Relaxed crystal structures

KHg5Cl11 (C2/m), relaxed in r2SCAN+D3:
{"group": "C2/m", "cell": {"a": 11.588, "b": 13.97, "c": 6.444, "beta": 117.9}, "sites": [["K", "2a", 0, 0, 0], ["Hg", "2b", 0, 0.5, 0], ["Hg", "8j", 0.1851, 0.1698, 0.6866], ["Cl", "2c", 0, 0, 0.5], ["Cl", "4i", 0.3503, 0, 0.6045], ["Cl", "8j", 0.077, 0.2207, 0.2951], ["Cl", "8j", 0.2081, 0.3768, 0.9207]]}

HgCl (I4/mmm), relaxed in r2SCAN+D3:
{"group": "I4/mmm", "cell": {"a": 4.447, "c": 11.009}, "sites": [["Hg", "4e", 0, 0, 0.1162], ["Cl", "4e", 0, 0, 0.3386]]}

Hg3Te2Cl2 (I213), relaxed in r2SCAN+D3:
{"group": "I2_13", "cell": {"a": 9.346}, "sites": [["Hg", "12b", 0.3133, 0, 0.25], ["Te", "8a", 0.2848, 0.2848, 0.2848], ["Cl", "8a", 0.0247, 0.0247, 0.0247]]}

Hg3Cl2 (I4/mmm), relaxed in r2SCAN+D3:
{"group": "I4/mmm", "cell": {"a": 4.466, "c": 16.194}, "sites": [["Hg", "2a", 0, 0, 0], ["Hg", "4e", 0, 0, 0.1608], ["Cl", "4e", 0, 0, 0.3148]]}

Hg2Cl (I4/mmm), relaxed in r2SCAN+D3:
{"group": "I4/mmm", "cell": {"a": 4.394, "c": 16.833}, "sites": [["Hg", "2a", 0, 0, 0], ["Hg", "2b", 0, 0, 0.5], ["Hg", "4e", 0, 0, 0.1567], ["Cl", "4e", 0, 0, 0.3064]]}

PtHg4Cl2 (I4/mcm), relaxed in r2SCAN+D3:
{"group": "I4/mcm", "cell": {"a": 10.391, "c": 5.717}, "sites": [["Pt", "4a", 0, 0, 0.25], ["Hg", "16k", 0.2162, 0.096, 0], ["Cl", "8h", 0.3891, 0.8891, 0]]}

Hg5Br3Cl (Cm), relaxed in r2SCAN+D3:
{"group": "Cm", "cell": {"a": 11.981, "b": 4.564, "c": 9.775, "beta": 94.88}, "sites": [["Hg", "2a", 0, 0, 0], ["Hg", "2a", 0.2061, 0, 0.1144], ["Hg", "2a", 0.7948, 0, 0.8813], ["Hg", "2a", 0.8984, 0, 0.4329], ["Hg", "2a", 0.1, 0, 0.5472], ["Cl", "2a", 0.4093, 0, 0.2053], ["Br", "2a", 0.6906, 0, 0.3384], ["Br", "2a", 0.3067, 0, 0.6454], ["Br", "2a", 0.5823, 0, 0.7831]]}

Hg8Br3Cl (Cm), relaxed in r2SCAN+D3:
{"group": "Cm", "cell": {"a": 11.647, "b": 5.87, "c": 10.169, "beta": 106.92}, "sites": [["Hg", "2a", 0, 0, 0], ["Hg", "2a", 0.2393, 0, 0.0799], ["Hg", "2a", 0.4768, 0, 0.1584], ["Hg", "2a", 0.7153, 0, 0.2342], ["Hg", "2a", 0.4925, 0, 0.4912], ["Hg", "2a", 0.7317, 0, 0.5707], ["Hg", "2a", 0.9691, 0, 0.6503], ["Hg", "2a", 0.208, 0, 0.7337], ["Cl", "2a", 0.943, 0, 0.3113], ["Br", "2a", 0.2525, 0, 0.4143], ["Br", "2a", 0.4478, 0, 0.8131], ["Br", "2a", 0.7598, 0, 0.9169]]}

Hg4BrCl (R3m), relaxed in r2SCAN+D3:
{"group": "R3m", "cell": {"a": 5.836, "c": 16.619}, "sites": [["Hg", "3a", 0, 0, 0], ["Hg", "3a", 0, 0, 0.1604], ["Hg", "3a", 0, 0, 0.3195], ["Hg", "3a", 0, 0, 0.4792], ["Cl", "3a", 0, 0, 0.6317], ["Br", "3a", 0, 0, 0.8391]]}

Hg11Br4Cl2 (C2/m), relaxed in r2SCAN+D3:
{"group": "C2/m", "cell": {"a": 11.644, "b": 5.801, "c": 14.032, "beta": 96.09}, "sites": [["Hg", "2a", 0, 0, 0], ["Hg", "4i", 0.2205, 0, 0.0593], ["Hg", "4i", 0.9508, 0, 0.235], ["Hg", "4i", 0.1758, 0, 0.2939], ["Hg", "4i", 0.4002, 0, 0.3493], ["Hg", "4i", 0.6258, 0, 0.4068], ["Cl", "4i", 0.4297, 0, 0.1141], ["Br", "4i", 0.7245, 0, 0.1787], ["Br", "4i", 0.8528, 0, 0.4627]]}

Hg2Cl (R-3m), relaxed in r2SCAN+D3:
{"group": "R-3m", "cell": {"a": 5.751, "c": 16.44}, "sites": [["Hg", "6c", 0, 0, 0.0804], ["Hg", "6c", 0, 0, 0.2419], ["Cl", "6c", 0, 0, 0.3962]]}
